Relaxed point defects in PbCa3Sn4O12 (Pm)

Each is one defect in a periodic cell, named by the atoms that it adds and removes. Nearby atoms may have rearranged, and its site needn't be the most stable one. Unless it was free, the lattice is the bulk crystal's, which may come from another functional.

One O vacancy (Ca12O47Pb4Sn16, charge +2), loosely relaxed in r2SCAN:
79
Lattice="-11.1662 0 0.0189 -5.5635 7.9642 -5.6947 -5.5635 -7.9642 -5.6947" pbc="T T T"
Pb -16.731 -0.046 -11.258
Pb -11.164 -0.01 -11.265
O -18.384 -1.68 -9.662
O -12.865 -1.691 -9.667
O -12.891 1.64 -9.643
O -18.464 1.638 -9.472
Sn -16.619 2.012 -8.694
Sn -16.694 -2.034 -8.553
Sn -11.153 -2.017 -8.572
O -10.67 0.002 -8.561
Sn -11.155 2.008 -8.568
O -16.203 0.024 -8.473
Ca -8.382 -0.165 -8.389
O -11.671 3.987 -8.358
O -17.261 -3.999 -8.332
O -11.681 -3.982 -8.347
O -17.264 3.905 -8.268
Ca -13.827 -0.048 -8.249
O -9.491 -5.537 -7.374
O -15.036 -2.419 -7.373
O -9.475 -2.357 -7.369
O -15.055 5.549 -7.354
O -9.479 5.561 -7.406
O -15.072 -5.561 -7.323
O -15.171 2.419 -7.307
O -9.484 2.412 -7.324
O -17.831 -1.715 -6.858
O -12.3 -1.68 -6.875
O -12.345 1.656 -6.895
O -17.837 6.234 -6.859
Ca -16.663 -3.993 -6.005
Ca -11.053 -3.947 -6.044
O -8.616 0.058 -6.04
Ca -11.127 4.019 -6.005
Ca -16.582 4.087 -5.967
O -14.375 -0.022 -5.872
Sn -8.336 -5.949 -5.714
Sn -13.93 -2.046 -5.666
Sn -8.325 -2.017 -5.685
Sn -13.962 2.007 -5.656
Sn -13.915 5.937 -5.678
Sn -8.342 5.917 -5.714
Sn -13.927 -5.94 -5.639
Pb -5.564 -0.062 -5.552
Pb -11.218 -0.015 -5.585
Sn -8.507 2.019 -5.571
O -7.739 3.901 -5.565
O -7.774 -3.978 -5.472
O -13.394 3.971 -5.484
O -13.344 -3.995 -5.41
O -9.987 -5.469 -4.588
O -4.535 -2.29 -4.642
O -4.409 -5.494 -4.487
O -10.004 -2.438 -4.524
O -10.09 2.513 -4.481
O -4.45 2.471 -4.531
O -10.006 5.536 -4.548
O -4.393 5.573 -4.497
O -7.281 -1.565 -3.974
O -12.863 1.587 -3.966
O -12.86 -1.652 -3.942
O -7.338 1.661 -3.941
Ca -8.397 -4.001 -3.105
Ca -13.993 3.988 -3.087
Ca -8.411 3.98 -3.075
Ca -13.977 -4.027 -3.038
O -5.044 0.013 -3.01
Sn -11.136 -2.014 -2.869
Sn -5.574 -2.005 -2.892
O -10.592 -0.004 -2.868
Sn -5.573 2.016 -2.877
Sn -11.171 1.989 -2.836
Ca -2.716 -0.014 -2.6
Ca -8.276 0.015 -2.507
O -6.705 -1.669 -1.191
O -6.736 1.649 -1.177
O -12.318 1.65 -1.178
O -3.204 -0.019 -0.245
O -8.75 0 -0.113

One O vacancy (Ca12O47Pb4Sn16, charge +1, atomic moments summing to 0.7 μB), loosely relaxed in r2SCAN:
79
Lattice="-11.1662 0 0.0189 -5.5635 7.9642 -5.6947 -5.5635 -7.9642 -5.6947" pbc="T T T"
Pb -11.165 0.003 -11.275
Pb -16.746 -0.021 -11.243
O -18.402 -1.662 -9.651
O -12.859 -1.653 -9.66
O -12.886 1.632 -9.641
O -18.486 1.637 -9.53
Sn -16.695 -2.034 -8.56
Sn -11.15 -2.015 -8.568
O -10.647 0.002 -8.566
Sn -16.694 2 -8.585
Sn -11.155 2.011 -8.576
O -16.187 -0.004 -8.495
O -17.247 -4.004 -8.363
Ca -8.361 -0.132 -8.352
O -11.687 3.991 -8.359
O -11.683 -3.98 -8.344
O -17.275 3.951 -8.287
Ca -13.827 -0.033 -8.242
O -9.501 -5.532 -7.351
O -15.041 -2.436 -7.371
O -9.479 -2.39 -7.372
O -9.482 5.557 -7.399
O -15.071 -5.555 -7.332
O -15.132 2.437 -7.303
O -9.512 2.428 -7.346
O -15.064 5.543 -7.347
O -12.293 -6.295 -6.862
O -17.843 -1.734 -6.861
O -12.299 -1.674 -6.878
O -12.335 1.661 -6.897
O -17.854 6.274 -6.87
Ca -16.669 -3.99 -6.019
Ca -11.067 -3.978 -6.018
O -8.705 -0.001 -5.997
Ca -11.078 3.977 -6.008
Ca -16.606 4.067 -5.973
O -14.378 -0.013 -5.881
Sn -8.35 -5.951 -5.692
Sn -13.932 -2.035 -5.672
Sn -8.34 -2.03 -5.681
Sn -13.948 2.014 -5.657
Sn -8.357 2.008 -5.673
Sn -13.912 5.936 -5.679
Sn -8.347 5.938 -5.704
Sn -13.935 -5.938 -5.65
Pb -11.191 0 -5.586
Pb -5.59 -0.041 -5.57
O -7.784 -3.988 -5.462
O -13.364 3.977 -5.47
O -7.749 3.968 -5.523
O -13.355 -3.986 -5.416
O -4.516 -2.325 -4.621
O -10.02 -5.521 -4.522
O -4.431 -5.495 -4.513
O -10.007 -2.463 -4.516
O -9.999 2.443 -4.521
O -4.429 2.477 -4.516
O -10.008 5.528 -4.544
O -4.403 5.56 -4.507
O -7.281 -1.574 -3.974
O -12.854 1.601 -3.963
O -12.866 -1.636 -3.947
O -7.316 1.661 -3.92
Ca -13.988 -4.023 -3.056
Ca -8.424 -4.005 -3.099
Ca -13.991 3.98 -3.085
Ca -8.412 3.957 -3.112
O -5.032 0.012 -2.973
Sn -11.145 -2.012 -2.871
Sn -5.575 -2.003 -2.887
O -10.591 -0.009 -2.862
Sn -11.142 1.99 -2.867
Sn -5.569 2.014 -2.873
Ca -2.706 -0.008 -2.593
Ca -8.272 0.015 -2.525
O -6.715 -1.658 -1.196
O -12.323 1.671 -1.191
O -3.213 -0.009 -0.241
O -8.759 -0.002 -0.148

One Ca vacancy (Ca11O48Pb4Sn16, charge -2), loosely relaxed in r2SCAN:
79
Lattice="-11.1662 0 0.0189 -5.5635 7.9642 -5.6947 -5.5635 -7.9642 -5.6947" pbc="T T T"
Pb -16.812 0.005 -11.195
Pb -11.152 0.003 -11.208
O -18.378 -1.695 -9.701
O -18.366 1.692 -9.712
O -12.842 1.658 -9.656
O -12.849 -1.655 -9.648
Sn -16.744 -1.98 -8.554
Sn -11.1 -2.001 -8.553
Sn -16.742 1.987 -8.555
Sn -11.099 2.006 -8.554
O -16.127 0.004 -8.513
O -10.792 0.004 -8.501
O -17.257 -3.997 -8.372
O -11.686 -3.983 -8.363
O -17.259 3.999 -8.372
O -11.686 3.986 -8.362
Ca -13.769 0.004 -8.259
O -9.484 -5.571 -7.376
O -15.068 -2.43 -7.368
O -15.066 2.436 -7.369
O -9.487 5.578 -7.374
O -15.079 -5.536 -7.349
O -9.547 -2.548 -7.309
O -9.547 2.553 -7.309
O -15.082 5.542 -7.349
O -12.298 -1.708 -6.869
O -12.304 1.709 -6.874
O -17.758 -1.841 -6.77
O -17.762 1.846 -6.773
Ca -16.674 -3.961 -6.022
Ca -11.078 -3.994 -5.999
Ca -16.675 3.965 -6.021
Ca -11.076 4 -5.998
O -14.355 0.002 -5.912
O -8.747 0.002 -5.773
Sn -13.937 -5.957 -5.667
Sn -8.354 -5.942 -5.683
Sn -13.944 -2.022 -5.684
Sn -8.346 -1.999 -5.748
Sn -13.943 2.03 -5.686
Sn -8.346 2.004 -5.748
Sn -8.355 5.949 -5.681
Sn -13.939 5.963 -5.666
Pb -11.152 0.002 -5.615
Pb -5.629 0.003 -5.618
O -13.378 -3.979 -5.482
O -7.798 -3.984 -5.483
O -13.376 3.988 -5.484
O -7.798 3.993 -5.484
O -10 -5.52 -4.511
O -4.434 -5.52 -4.535
O -4.417 -2.468 -4.521
O -10.011 -2.429 -4.529
O -10.003 2.438 -4.527
O -15.576 2.475 -4.503
O -10.007 5.527 -4.511
O -4.443 5.528 -4.539
O -7.295 -1.654 -3.964
O -7.289 1.657 -3.97
O -12.892 -1.625 -3.94
O -12.887 1.63 -3.947
Ca -13.994 -3.984 -3.111
Ca -8.425 -3.972 -3.133
Ca -13.992 3.988 -3.112
Ca -8.425 3.977 -3.134
Sn -11.153 -1.998 -2.876
Sn -5.574 -2.004 -2.889
O -10.612 0.004 -2.891
O -5.016 0.004 -2.939
Sn -11.151 2.004 -2.878
Sn -5.571 2.01 -2.891
Ca -8.286 0.004 -2.626
Ca -2.703 0.004 -2.553
O -12.314 -1.653 -1.183
O -6.737 -1.655 -1.211
O -12.316 1.659 -1.185
O -6.739 1.661 -1.214
O -8.791 0.002 -0.28
O -3.205 0.002 -0.198

One Pb vacancy (Ca12O48Pb3Sn16, charge -2), loosely relaxed in r2SCAN:
79
Lattice="-11.1662 0 0.0189 -5.5635 7.9642 -5.6947 -5.5635 -7.9642 -5.6947" pbc="T T T"
Pb -11.2 0.003 -11.278
O -18.516 -1.69 -9.565
O -12.877 -1.625 -9.637
O -12.872 1.628 -9.645
O -18.515 1.698 -9.567
Sn -16.727 -1.979 -8.617
Sn -11.137 -2.011 -8.589
Sn -16.727 1.984 -8.616
Sn -11.136 2.015 -8.59
O -16.18 0.003 -8.505
O -10.594 0.004 -8.549
O -17.256 -3.979 -8.36
O -11.678 -3.983 -8.375
O -17.253 3.98 -8.359
O -11.678 3.984 -8.374
Ca -13.858 0.004 -8.25
Ca -8.266 0.003 -8.265
O -9.486 -5.505 -7.372
O -9.48 5.512 -7.374
O -15.083 -5.526 -7.337
O -15.09 -2.408 -7.344
O -9.514 -2.425 -7.347
O -15.088 2.411 -7.344
O -9.515 2.432 -7.347
O -15.078 5.533 -7.339
O -17.895 -6.274 -6.883
O -17.882 -1.695 -6.883
O -12.301 -1.682 -6.89
O -17.888 1.697 -6.886
O -12.308 1.683 -6.895
O -17.885 6.275 -6.877
Ca -16.658 -3.981 -6.019
Ca -11.075 -4 -6.03
Ca -16.656 3.987 -6.02
Ca -11.075 4.009 -6.029
O -14.322 0.001 -5.899
O -8.758 0.001 -5.928
Sn -13.876 -5.979 -5.679
Sn -8.412 -5.978 -5.683
Sn -13.944 -2.027 -5.665
Sn -8.345 -2.028 -5.681
Sn -13.942 2.032 -5.665
Sn -8.346 2.034 -5.684
Sn -13.873 5.986 -5.678
Sn -8.411 5.982 -5.68
Pb -11.187 0.002 -5.567
Pb -5.587 0.002 -5.606
O -13.354 -3.979 -5.464
O -7.787 -3.995 -5.477
O -13.355 3.988 -5.463
O -7.784 4.003 -5.477
O -15.592 -5.53 -4.53
O -9.98 -5.427 -4.477
O -4.44 -2.452 -4.52
O -10.032 -2.418 -4.539
O -10.024 2.427 -4.536
O -4.432 2.459 -4.518
O -9.983 5.432 -4.478
O -15.596 5.537 -4.53
O -7.297 -1.624 -3.953
O -7.291 1.625 -3.963
O -12.873 -1.619 -3.939
O -12.868 1.618 -3.946
Ca -13.991 -4.017 -3.103
Ca -8.424 -3.988 -3.101
Ca -13.994 4.019 -3.099
Ca -8.426 3.989 -3.101
O -4.984 0.003 -3.027
Sn -11.146 -2.008 -2.859
O -10.586 0.004 -2.852
Sn -11.146 2.012 -2.862
Sn -5.569 -1.971 -2.834
Sn -5.57 1.974 -2.837
Ca -8.211 0.003 -2.497
Ca -2.712 0 -2.548
O -6.728 -1.68 -1.196
O -6.743 1.681 -1.207
O -8.839 0.001 -0.193
O -3.174 0.001 -0.228

One Sn vacancy (Ca12O48Pb4Sn15, charge -4), loosely relaxed in r2SCAN:
79
Lattice="-11.1662 0 0.0189 -5.5635 7.9642 -5.6947 -5.5635 -7.9642 -5.6947" pbc="T T T"
Pb -16.764 -0.033 -11.177
Pb -11.198 0.421 -10.759
O -13.05 1.574 -9.728
O -12.92 -1.666 -9.59
O -18.491 -1.626 -9.578
O -18.46 1.621 -9.65
Sn -11.148 -2.104 -8.574
Sn -16.72 -2.015 -8.558
Sn -16.759 2.06 -8.571
Ca -13.532 3.569 -8.607
O -16.174 0.004 -8.515
O -10.64 -0.174 -8.405
O -17.389 4.001 -8.366
O -17.215 -4.006 -8.329
O -11.754 -4.035 -8.326
Ca -8.4 0.159 -8.284
Ca -13.774 0.066 -8.22
O -9.499 -5.497 -7.391
O -15.06 5.506 -7.383
O -9.507 -2.556 -7.313
O -15.085 -2.436 -7.329
O -15.156 2.442 -7.335
O -9.447 5.544 -7.342
O -9.421 2.264 -7.229
O -12.306 -1.718 -6.875
O -17.828 1.7 -6.851
O -12.5 1.884 -6.944
O -17.871 -6.24 -6.846
O -17.844 -1.824 -6.822
O -17.827 6.335 -6.835
Ca -11.047 3.753 -6.236
Pb -11.084 0.239 -6.095
Ca -16.644 4.036 -6.086
Ca -11.089 -3.93 -5.995
Ca -16.716 -3.965 -5.935
O -14.347 0.007 -5.899
O -8.631 -0.046 -5.938
Sn -13.902 -5.939 -5.749
Sn -8.439 -5.941 -5.713
Sn -13.968 5.962 -5.685
Sn -8.306 5.953 -5.697
Sn -8.385 -2.055 -5.63
Sn -13.899 -2.006 -5.645
Pb -5.634 -0.068 -5.629
Sn -13.978 2.031 -5.626
Sn -8.28 2.025 -5.634
O -13.347 -3.982 -5.485
O -13.351 4.031 -5.483
O -7.816 -3.998 -5.376
O -7.707 3.995 -5.391
O -15.566 -5.579 -4.71
O -10.177 -5.581 -4.618
O -15.585 -2.384 -4.554
O -10.084 -2.41 -4.553
O -9.988 2.466 -4.507
O -4.464 2.505 -4.535
O -4.418 5.433 -4.502
O -10.033 5.515 -4.544
O -7.248 -1.529 -3.987
O -12.884 -1.571 -3.938
O -7.26 1.561 -3.937
O -12.954 1.729 -3.859
Ca -3.285 -4.204 -3.157
Ca -13.941 4.005 -3.109
Ca -8.49 4.036 -3.125
Sn -11.174 -2.001 -2.88
Sn -5.543 -1.929 -2.87
O -10.619 -0.003 -2.945
O -4.918 0.029 -2.914
Sn -11.142 1.967 -2.884
Sn -5.558 1.991 -2.883
O -5.849 -3.866 -2.763
Ca -8.349 -0.03 -2.545
Ca -2.59 -0.023 -2.533
O -9.406 2.336 -1.793
O -6.783 -1.569 -1.23
O -6.691 1.607 -1.197
O -3.275 -0.013 -0.283
O -8.803 -0.007 -0.165

One Sn vacancy (Ca12O48Pb4Sn15, charge -3, atomic moments summing to 0.9 μB), loosely relaxed in r2SCAN:
79
Lattice="-11.1662 0 0.0189 -5.5635 7.9642 -5.6947 -5.5635 -7.9642 -5.6947" pbc="T T T"
Pb -16.75 -0.045 -11.168
Pb -11.183 0.499 -10.688
O -12.988 1.532 -9.747
O -18.469 1.619 -9.662
O -18.489 -1.631 -9.599
O -12.892 -1.617 -9.611
Sn -11.149 -2.121 -8.591
Sn -16.721 -2.024 -8.567
Sn -16.764 2.067 -8.572
Ca -13.554 3.598 -8.617
O -10.618 -0.166 -8.54
O -16.198 0.004 -8.525
O -11.429 4.107 -8.433
O -17.224 -4.018 -8.312
O -11.765 -4.041 -8.304
Ca -8.34 0.119 -8.269
O -17.396 4.009 -8.349
Ca -13.818 0.053 -8.208
O -9.494 -5.49 -7.387
O -15.054 5.491 -7.394
O -9.517 -2.525 -7.321
O -15.081 -2.42 -7.334
O -15.151 2.431 -7.338
O -9.428 5.564 -7.349
O -9.435 2.253 -7.226
O -12.311 -1.684 -6.904
O -17.836 1.682 -6.861
O -12.507 1.861 -6.944
O -17.817 -6.299 -6.795
O -17.865 -1.805 -6.844
Ca -11.044 3.767 -6.225
Pb -11.066 0.278 -6.114
Ca -16.643 4.021 -6.078
Ca -16.7 -3.94 -5.95
Ca -11.091 -3.936 -5.975
O -14.35 0.004 -5.883
O -8.638 -0.045 -5.926
Sn -13.91 -5.944 -5.754
Sn -8.432 -5.95 -5.719
Sn -13.987 5.954 -5.687
Sn -8.292 5.96 -5.698
Sn -8.39 -2.058 -5.627
Sn -13.896 -2.004 -5.639
Pb -5.628 -0.069 -5.62
Sn -13.981 2.024 -5.615
Sn -8.281 2.032 -5.639
O -13.364 -3.986 -5.483
O -13.351 4.021 -5.489
O -7.802 -4.013 -5.392
O -7.703 4.004 -5.39
O -15.595 -5.591 -4.711
O -10.133 -5.575 -4.59
O -10.077 -2.428 -4.554
O -15.584 -2.391 -4.542
O -9.994 2.462 -4.512
O -4.467 2.497 -4.529
O -4.43 5.418 -4.515
O -10.023 5.518 -4.543
O -7.245 -1.543 -3.991
O -12.873 -1.582 -3.937
O -7.265 1.568 -3.938
O -12.947 1.724 -3.843
Ca -3.278 -4.204 -3.132
Ca -13.951 4.01 -3.116
Ca -8.495 4.028 -3.126
O -10.603 -0.006 -2.99
Sn -11.162 -1.997 -2.881
Sn -5.549 -1.923 -2.86
O -4.926 0.03 -2.912
Sn -11.129 1.956 -2.88
Sn -5.564 1.987 -2.876
Ca -8.347 -0.038 -2.559
Ca -2.604 -0.042 -2.548
O -9.407 2.346 -1.788
O -6.812 -1.536 -1.223
O -6.705 1.582 -1.191
O -12.219 -1.572 -1.106
O -3.278 -0.007 -0.288
O -8.933 -0.011 -0.138

One interstitial O atom (Ca12O49Pb4Sn16, charge -2), loosely relaxed in r2SCAN:
81
Lattice="-11.1662 0 0.0189 -5.5635 7.9642 -5.6947 -5.5635 -7.9642 -5.6947" pbc="T T T"
Pb -11.217 0.032 -11.284
O -17.973 1.311 -9.968
O -18.421 -1.673 -9.642
O -12.88 -1.681 -9.576
O -12.888 1.7 -9.58
O -20.081 2.114 -9.176
Sn -10.963 2.093 -8.714
Sn -16.683 -1.977 -8.573
Sn -11.121 -2.009 -8.554
O -10.631 0 -8.558
Sn -16.649 1.967 -8.615
O -16.041 -0.027 -8.481
Ca -8.226 0.093 -8.411
O -17.189 3.945 -8.433
O -11.656 4.027 -8.408
O -17.254 -3.973 -8.329
O -11.684 -3.981 -8.324
Ca -13.721 0.048 -8.225
O -9.491 -2.458 -7.36
O -9.506 -5.542 -7.329
O -15.073 -2.466 -7.304
O -15.1 2.424 -7.316
O -15.104 5.491 -7.329
O -9.575 5.66 -7.277
O -17.943 1.694 -6.987
O -9.733 2.637 -7.027
O -17.847 -1.668 -6.874
O -12.324 1.702 -6.947
O -17.942 6.134 -6.949
O -12.269 -1.69 -6.846
Ca -16.635 3.984 -6.05
Ca -11.096 -4.036 -5.967
Ca -16.705 -3.753 -6.03
O -8.764 0.03 -6.012
Ca -11.125 4.006 -5.961
O -14.313 -0.009 -5.877
Pb -11.164 -7.917 -5.694
Sn -8.284 -5.923 -5.67
Sn -8.367 -1.975 -5.709
Sn -13.915 2.023 -5.682
Sn -8.369 2.05 -5.69
Sn -13.968 5.953 -5.666
Sn -13.916 -2.03 -5.649
Pb -11.186 0.108 -5.636
Pb -5.611 0.065 -5.617
Sn -8.342 5.956 -5.636
Sn -14.075 -5.925 -5.496
O -7.764 -3.937 -5.509
O -13.394 3.996 -5.462
O -7.731 3.994 -5.471
O -13.383 -3.994 -5.384
O -5.064 -5.684 -5.126
O -9.895 -5.456 -4.504
O -10.002 -2.435 -4.542
O -4.404 -2.414 -4.48
O -15.582 2.445 -4.506
O -9.971 5.454 -4.47
O -4.43 5.474 -4.503
O -9.97 2.448 -4.423
O -7.291 -1.537 -3.999
O -12.828 1.642 -3.987
O -7.235 1.612 -4.032
O -12.866 -1.626 -3.927
Ca -8.392 -4.035 -3.111
Ca -13.988 3.969 -3.086
Ca -8.415 3.975 -3.087
Sn -11.12 -2.007 -2.889
Sn -5.603 -1.963 -2.881
O -5.014 0.025 -2.896
Sn -5.57 2.026 -2.871
Ca -13.91 -3.79 -2.849
O -10.593 -0.018 -2.834
Sn -11.118 2.011 -2.824
Ca -2.682 0.011 -2.561
Ca -8.279 0.134 -2.491
O -9.382 2.327 -1.723
O -12.448 1.555 -1.344
O -6.837 -1.632 -1.248
O -6.774 1.654 -1.235
O -3.064 0.005 -0.163
O -8.844 -0.008 -0.129

One interstitial O atom (Ca12O49Pb4Sn16, charge -1, atomic moments summing to 0.9 μB), loosely relaxed in r2SCAN:
81
Lattice="-11.1662 0 0.0189 -5.5635 7.9642 -5.6947 -5.5635 -7.9642 -5.6947" pbc="T T T"
Pb -11.203 0.033 -11.262
O -17.973 1.249 -9.959
O -18.413 -1.667 -9.642
O -12.884 -1.665 -9.602
O -12.895 1.68 -9.605
O -19.966 2.071 -9.207
Sn -10.977 2.082 -8.692
Sn -16.682 -1.978 -8.567
Sn -11.129 -2.008 -8.559
O -10.631 0.008 -8.573
Sn -16.633 1.962 -8.588
O -16.029 -0.028 -8.506
Ca -8.243 0.031 -8.371
O -17.188 3.943 -8.408
O -11.663 4.029 -8.4
O -17.254 -3.977 -8.322
O -11.694 -3.98 -8.328
Ca -13.72 0.045 -8.22
O -9.487 -2.427 -7.366
O -9.512 -5.517 -7.334
O -15.074 -2.471 -7.308
O -15.087 2.43 -7.313
O -15.076 5.512 -7.336
O -9.556 5.648 -7.298
O -9.72 2.623 -7.076
O -17.934 1.669 -6.984
O -12.318 1.702 -6.951
O -17.849 -1.66 -6.867
O -12.275 -1.687 -6.859
O -17.94 6.187 -6.935
Ca -11.085 -4.003 -5.978
Ca -16.714 -3.753 -6.025
O -8.771 0.032 -5.986
Ca -16.629 3.986 -6.035
Ca -11.117 3.995 -5.965
O -14.313 -0.009 -5.868
Pb -11.179 -7.905 -5.691
Sn -8.306 -5.912 -5.676
Sn -13.913 -2.034 -5.657
Sn -8.366 -1.973 -5.697
Sn -13.909 2.025 -5.68
Sn -8.367 2.048 -5.697
Sn -13.961 5.959 -5.658
Pb -11.191 0.093 -5.621
Pb -5.609 0.063 -5.597
Sn -8.353 5.948 -5.649
Sn -14.081 -5.927 -5.538
O -7.774 -3.934 -5.505
O -13.388 4.003 -5.469
O -7.738 3.991 -5.484
O -13.372 -4.007 -5.403
O -5.029 -5.659 -5.061
O -9.93 -5.463 -4.512
O -10.001 -2.432 -4.534
O -4.398 -2.421 -4.484
O -15.579 2.447 -4.509
O -10.002 5.49 -4.5
O -4.432 5.486 -4.505
O -9.973 2.454 -4.436
O -7.292 -1.549 -3.971
O -12.833 1.647 -3.98
O -7.236 1.618 -4.027
O -12.864 -1.647 -3.928
Ca -8.396 -4.034 -3.113
Ca -13.988 3.98 -3.086
Ca -8.423 3.973 -3.095
Ca -13.904 -3.786 -2.881
Sn -11.118 -2.004 -2.88
Sn -5.588 -1.966 -2.881
O -10.602 -0.013 -2.854
O -5.014 0.028 -2.863
Sn -5.566 2.032 -2.877
Sn -11.13 2.009 -2.828
Ca -2.68 0.005 -2.581
Ca -8.292 0.129 -2.512
O -9.394 2.324 -1.73
O -12.451 1.536 -1.316
O -6.763 -1.592 -1.186
O -6.758 1.633 -1.22
O -3.231 0.011 -0.172
O -8.849 -0.007 -0.147

One interstitial Ca atom (Ca13O48Pb4Sn16, charge +2), loosely relaxed in r2SCAN:
81
Lattice="-11.1662 0 0.0189 -5.5635 7.9642 -5.6947 -5.5635 -7.9642 -5.6947" pbc="T T T"
Pb -16.742 -0.002 -11.221
O -18.453 -1.554 -9.579
O -12.882 -1.634 -9.635
Ca -20.282 0.002 -9.56
O -18.447 1.554 -9.584
O -12.874 1.63 -9.644
Sn -16.649 -2.089 -8.546
Sn -11.198 -2.04 -8.535
Sn -11.198 2.039 -8.534
Sn -16.649 2.088 -8.547
O -17.251 -4.011 -8.358
O -11.668 -3.989 -8.359
O -16.268 0.001 -8.429
O -17.252 4.008 -8.358
O -11.67 3.986 -8.358
O -10.861 0.001 -8.287
Ca -13.863 0 -8.24
Ca -18.525 -0.002 -7.722
O -15 -2.427 -7.363
O -15.001 2.427 -7.362
O -15.094 -5.5 -7.33
O -9.489 -5.512 -7.345
O -9.485 -2.384 -7.335
O -9.487 2.384 -7.333
O -15.093 5.499 -7.332
O -9.489 5.51 -7.345
O -12.242 -6.28 -6.872
O -12.237 6.28 -6.869
O -17.739 -1.85 -6.76
O -12.267 -1.769 -6.802
O -17.744 1.849 -6.762
O -12.276 1.765 -6.808
Ca -16.664 -4.014 -5.987
Ca -11.044 -3.939 -6.002
Ca -11.045 3.939 -6
Ca -16.664 4.013 -5.987
O -14.321 -0.002 -5.873
O -8.599 -0.001 -5.861
Sn -13.877 -5.879 -5.752
Sn -13.878 5.881 -5.751
Sn -8.368 -5.941 -5.679
Pb -11.12 0 -5.728
Sn -8.369 5.941 -5.678
Sn -8.318 -2.054 -5.647
Sn -13.916 -2.035 -5.642
Sn -13.917 2.035 -5.643
Sn -8.316 2.055 -5.648
O -7.776 -4.007 -5.453
O -7.776 4.01 -5.451
O -13.333 -3.99 -5.389
Pb -5.452 -0.002 -5.368
O -13.333 3.993 -5.387
O -15.54 -5.727 -4.462
O -10.029 -5.526 -4.533
O -4.42 -2.467 -4.525
O -9.974 -2.444 -4.495
O -9.966 2.447 -4.491
O -15.578 2.472 -4.503
O -10.039 5.532 -4.538
O -15.55 5.733 -4.47
O -7.271 -1.668 -3.908
O -12.873 -1.623 -3.928
O -12.865 1.62 -3.936
O -7.267 1.666 -3.913
Ca -8.398 -3.966 -3.111
Ca -8.395 3.962 -3.11
Ca -13.985 -4.019 -3.039
Ca -13.985 4.012 -3.039
Sn -11.15 -1.997 -2.898
Sn -5.537 -2.024 -2.856
O -5 0.001 -2.919
Sn -11.148 1.996 -2.899
Sn -5.536 2.022 -2.859
O -10.619 0.001 -2.702
Ca -8.259 0 -2.619
Ca -2.687 0.001 -2.596
O -12.341 -1.69 -1.203
O -12.348 1.689 -1.207
O -8.686 -0.001 -0.296
O -3.172 -0.002 -0.22
Pb -0.177 0 -0.122

One interstitial Pb atom (Ca12O48Pb5Sn16, charge +4), loosely relaxed in r2SCAN:
81
Lattice="-11.1662 0 0.0189 -5.5635 7.9642 -5.6947 -5.5635 -7.9642 -5.6947" pbc="T T T"
Pb -11.117 0.033 -11.239
Pb -16.765 -0.039 -10.968
O -18.264 -1.458 -9.753
O -18.258 1.375 -9.72
O -12.833 -1.635 -9.616
O -12.783 1.606 -9.616
O -16.115 -0.024 -8.742
O -10.543 -0.001 -8.553
Sn -16.615 -2.029 -8.503
Sn -11.097 -1.974 -8.538
Sn -16.691 2.018 -8.509
Sn -11.053 1.996 -8.473
O -11.507 -4.021 -8.375
O -17.216 3.986 -8.343
O -11.551 4.01 -8.317
Ca -13.769 -0.018 -8.234
Ca -8.24 -0.041 -8.18
O -9.386 -5.49 -7.378
O -9.365 -2.445 -7.381
O -15.023 2.358 -7.408
O -14.999 -5.555 -7.294
Ca -7.571 -3.981 -7.286
O -14.994 -2.445 -7.315
O -9.425 2.4 -7.287
O -9.419 5.521 -7.305
O -6.803 -6.198 -6.892
O -6.755 -1.801 -6.907
O -17.851 1.632 -6.877
O -12.268 1.687 -6.877
O -12.197 -1.714 -6.846
O -6.702 6.343 -6.849
O -12.112 6.485 -6.732
Ca -10.973 -3.936 -5.979
Ca -16.681 4.013 -6.047
O -14.328 -0.04 -5.929
Ca -11.061 3.954 -5.851
O -8.706 0.019 -5.823
Sn -13.906 1.955 -5.729
Sn -13.898 6.031 -5.712
Sn -13.81 -5.985 -5.648
Pb -16.396 -4.015 -5.641
Sn -13.812 -2.019 -5.644
Sn -8.277 2.031 -5.633
O -13.456 4.026 -5.648
Sn -8.32 5.93 -5.648
Sn -8.409 -6.051 -5.529
Sn -8.354 -1.923 -5.481
Pb -11.138 0.018 -5.494
Pb -5.534 -0.01 -5.49
O -13.29 -4.024 -5.446
O -7.729 3.987 -5.416
O -8.064 -3.991 -5.185
O -10.192 -5.765 -4.626
O -15.67 2.327 -4.637
O -15.614 5.624 -4.574
O -10.064 5.714 -4.59
O -10.088 -2.301 -4.524
O -9.906 2.424 -4.463
O -15.431 -2.419 -4.395
O -15.37 -5.563 -4.336
O -12.889 1.726 -3.955
O -12.831 -1.588 -3.914
O -7.236 1.636 -3.865
O -7.219 -1.638 -3.811
Ca -14.543 3.914 -3.63
Ca -13.957 -3.948 -2.982
O -4.881 -0.004 -2.996
Ca -8.286 3.942 -3.049
O -11.609 3.999 -3.043
Ca -8.27 -3.961 -2.863
Sn -11.098 2.019 -2.866
Sn -11.147 -1.973 -2.828
Sn -5.457 -1.961 -2.764
O -10.65 0.044 -2.806
Sn -5.51 1.922 -2.812
Ca -8.321 0.038 -2.563
Ca -2.611 0.049 -2.558
O -9.461 -2.33 -1.683
O -6.54 1.45 -1.053
O -8.796 0.027 -0.224
O -3.464 -0.024 -0.166
